Relaxed structures: R-3m KSmS2(10-14) on I-42m Cu2HgSiTe4(110)

3 cells of KSmS2(10-14) on 2 of Cu2HgSiTe4(110), with [20-2-1] along [1-10]; the film is strained by −0.5% and −4.5% in the plane and +1.0% along its normal. The learned potential PET-MAD placed the film on the substrate, for up to three pairs of terminations. DFT then relaxed up to 6 Å on each side of the interface, with the rest of the substrate held and the rest of the film rigid, and the same atoms of each slab alone.

The interface (24 Cu, 12 Hg, 21 K, 42 S, 12 Si, 21 Sm and 48 Te atoms), relaxed in r2SCAN+rVV10:
180
Lattice="5.1226 6.9785 0 -9.5069 6.9785 0 0 0 60.48" pbc="T T F"
Te -0.835 0.96 7.066
Te -3.027 7.938 7.066
Cu -5.234 7.477 7.917
Cu 2.081 7.477 7.917
Te -1.819 4.478 9.032
Te -4.011 11.456 9.032
Si -2.221 6.997 9.187
Si 5.094 6.997 9.187
Te -7.076 7.718 9.484
Te 0.239 7.718 9.484
Hg -4.222 3.498 9.848
Hg -6.414 10.477 9.848
Te -1.231 0.94 11.269
Te -3.423 7.918 11.269
Cu -1.23 3.532 11.36
Cu -3.423 10.51 11.36
Cu -5.764 6.949 11.546
Cu 1.551 6.949 11.546
Te 1.226 4.424 11.703
Te -0.966 11.402 11.703
Hg 0 0 13.655
Si -4.753 3.489 13.655
Si 2.561 3.489 13.655
Te -2.292 4.142 13.655
Hg -2.192 6.979 13.655
Te -6.831 7.924 13.655
Te 0.484 7.924 13.655
Te -4.484 11.121 13.655
Te -6.041 4.435 15.638
Te 1.273 4.435 15.638
Cu -1.096 3.489 15.819
Cu -5.85 6.979 15.819
Cu 1.465 6.979 15.819
Cu -3.288 10.468 15.819
Te -1.288 0.945 16
Te -3.48 7.924 16
Si 0 0 17.983
Hg -4.753 3.489 17.983
Hg 2.561 3.489 17.983
Te -2.078 4.435 17.983
Si -2.192 6.979 17.983
Te -7.046 7.632 17.983
Te 0.269 7.632 17.983
Te -4.27 11.413 17.983
Te -1.288 0.945 19.966
Te -3.48 7.924 19.966
Cu -1.096 3.489 20.147
Cu -5.85 6.979 20.147
Cu 1.465 6.979 20.147
Cu -3.288 10.468 20.147
Te -6.041 4.435 20.328
Te 1.273 4.435 20.328
Hg 0 0 22.311
Si -4.753 3.489 22.311
Si 2.561 3.489 22.311
Te -2.292 4.142 22.311
Hg -2.192 6.979 22.311
Te -6.831 7.924 22.311
Te 0.484 7.924 22.311
Te -4.484 11.121 22.311
Te -6.041 4.435 24.294
Te 1.273 4.435 24.294
Cu -1.096 3.489 24.476
Cu -5.85 6.979 24.476
Cu 1.465 6.979 24.476
Cu -3.288 10.468 24.476
Te -1.288 0.945 24.657
Te -3.48 7.924 24.657
Si 0 0 26.64
Hg -4.753 3.489 26.64
Hg 2.561 3.489 26.64
Te -2.078 4.435 26.64
Si -2.192 6.979 26.64
Te -7.046 7.632 26.64
Te 0.269 7.632 26.64
Te -4.27 11.413 26.64
Te -3.521 7.943 28.618
Te -1.281 0.948 28.651
Cu -1.077 3.519 28.843
Te -6.091 4.489 28.824
Te 1.289 4.487 28.87
Cu -5.948 7.053 28.912
Cu 1.401 7.065 28.892
Cu -3.347 10.51 28.876
Hg -9.103 6.688 30.533
Hg -1.788 6.874 30.53
Si -4.839 3.574 30.806
Si 2.445 3.481 30.888
Te -2.312 4.145 31.035
Te 0.622 8.051 31.147
Te -4.5 10.981 31.146
Te -6.731 7.954 31.214
Te -6.004 4.725 32.611
Te 1.2 4.826 32.574
Cu -2.9 10.176 32.988
Cu -1.125 4.03 33.305
K 3.533 7.591 34.92
S -2.723 9.115 34.92
K 0.371 9.966 35.233
S -1.716 3.767 35.438
S 0.502 6.913 35.439
K -2.783 12.365 35.42
S -5.703 11.516 35.491
Sm 1.127 4.272 35.63
Sm -2.153 6.521 35.571
S -8.106 8.464 35.632
Sm -5.389 8.847 35.573
S -4.885 6.127 35.727
S -2.184 6.47 38.281
S -5.361 8.808 38.305
S 0.939 4.137 38.391
Sm -8.131 8.377 38.436
K -2.357 9.585 38.365
Sm -1.78 3.703 38.453
Sm -4.948 6.057 38.454
K 0.819 7.239 38.477
K -5.549 11.905 38.51
S -1.341 1.019 38.608
S -4.499 3.33 38.61
S -7.675 5.656 38.632
S -1.801 3.738 41.279
S -4.97 6.065 41.279
S -8.139 8.391 41.279
Sm -1.324 0.998 41.447
Sm -4.493 3.324 41.447
K 1.237 4.489 41.447
Sm -7.662 5.651 41.447
K -1.932 6.815 41.447
K -5.101 9.141 41.447
S 1.105 7.565 41.615
S -2.063 9.891 41.615
S -5.233 12.217 41.615
S -1.363 1.014 44.292
S -4.532 3.34 44.292
S -7.701 5.666 44.292
K -1.494 4.09 44.461
K -4.663 6.417 44.461
Sm 1.068 7.578 44.461
K -7.832 8.743 44.461
Sm -2.101 9.905 44.461
Sm -5.27 12.231 44.461
S 1.544 4.84 44.629
S -1.625 7.167 44.629
S -4.794 9.493 44.629
S 1.029 7.594 47.306
S -2.14 9.921 47.306
S -5.309 12.247 47.306
K -1.055 1.366 47.474
K -4.224 3.692 47.474
Sm 1.507 4.854 47.474
K -7.393 6.019 47.474
Sm -1.662 7.18 47.474
Sm -4.831 9.506 47.474
S -1.187 4.442 47.642
S -4.356 6.768 47.642
S -7.525 9.095 47.642
S 1.514 4.844 50.238
S -1.655 7.17 50.238
S -4.824 9.496 50.238
Sm -1.177 4.493 50.422
Sm -4.346 6.819 50.422
K 1.351 7.944 50.438
Sm -7.515 9.145 50.422
K -1.818 10.27 50.438
K -4.987 12.596 50.438
S -0.735 1.776 50.508
S -3.904 4.102 50.508
S -7.073 6.428 50.508
Sm -0.796 1.694 53.157
Sm -3.965 4.02 53.157
S -1.237 4.418 53.177
Sm -7.134 6.346 53.157
S -4.406 6.744 53.177
S -7.575 9.07 53.177
K 1.818 5.253 53.523
K -1.351 7.579 53.523
K -4.52 9.906 53.523
S 1.7 8.416 53.552
S -1.469 10.742 53.552
S -4.638 13.068 53.552

The strained slab of R-3m KSmS2(10-14) alone (21 K, 42 S and 21 Sm atoms), relaxed in r2SCAN+rVV10:
84
Lattice="5.1226 6.9785 0 -9.5069 6.9785 0 0 0 32" pbc="T T F"
S 0.544 6.916 6.806
K 3.563 7.707 6.809
S -2.626 9.242 6.806
K 0.393 10.033 6.816
S -5.794 11.568 6.806
K -2.775 12.36 6.813
S -1.707 3.851 7.158
Sm 1.052 4.286 7.186
S -4.876 6.177 7.159
Sm -2.118 6.612 7.186
S -8.045 8.503 7.158
Sm -5.287 8.938 7.186
S 0.991 4.203 9.884
S -2.178 6.529 9.884
S -5.348 8.855 9.884
Sm -1.769 3.765 9.97
Sm -4.938 6.091 9.97
K 0.83 7.303 9.978
Sm -8.107 8.417 9.97
K -2.338 9.629 9.978
K -5.508 11.956 9.978
S -1.317 1.058 10.147
S -4.486 3.384 10.147
S -7.655 5.71 10.147
S -1.771 3.804 12.818
S -4.94 6.13 12.818
S -8.109 8.457 12.818
Sm -1.294 1.064 12.986
Sm -4.463 3.39 12.986
K 1.267 4.555 12.986
Sm -7.632 5.716 12.986
K -1.902 6.881 12.986
K -5.071 9.207 12.986
S 1.136 7.631 13.154
S -2.033 9.957 13.154
S -5.202 12.283 13.154
S -1.333 1.08 15.831
S -4.502 3.406 15.831
S -7.671 5.732 15.831
K -1.464 4.156 15.999
K -4.633 6.482 15.999
Sm 1.099 7.644 15.999
K -7.802 8.809 15.999
Sm -2.071 9.97 15.999
Sm -5.239 12.297 15.999
S 1.574 4.906 16.167
S -1.595 7.232 16.167
S -4.764 9.559 16.167
S 1.059 7.66 18.845
S -2.11 9.986 18.845
S -5.279 12.312 18.845
K -1.025 1.432 19.013
K -4.194 3.758 19.013
Sm 1.537 4.92 19.013
K -7.363 6.084 19.013
Sm -1.632 7.246 19.013
Sm -4.801 9.572 19.013
S -1.157 4.508 19.181
S -4.326 6.834 19.181
S -7.495 9.16 19.181
S 1.544 4.91 21.776
S -1.625 7.236 21.776
S -4.794 9.562 21.776
S -0.705 1.842 22.046
S -3.874 4.168 22.046
Sm -1.147 4.559 21.96
S -7.043 6.494 22.046
Sm -4.316 6.885 21.96
K 1.381 8.009 21.977
Sm -7.485 9.211 21.96
K -1.788 10.335 21.977
K -4.957 12.662 21.977
Sm -0.766 1.759 24.696
Sm -3.935 4.086 24.696
S -1.207 4.483 24.716
Sm -7.104 6.412 24.696
S -4.376 6.809 24.716
S -7.545 9.136 24.716
K 1.849 5.319 25.061
K -1.321 7.645 25.061
S 1.73 8.482 25.09
K -4.49 9.971 25.061
S -1.439 10.808 25.09
S -4.608 13.134 25.09
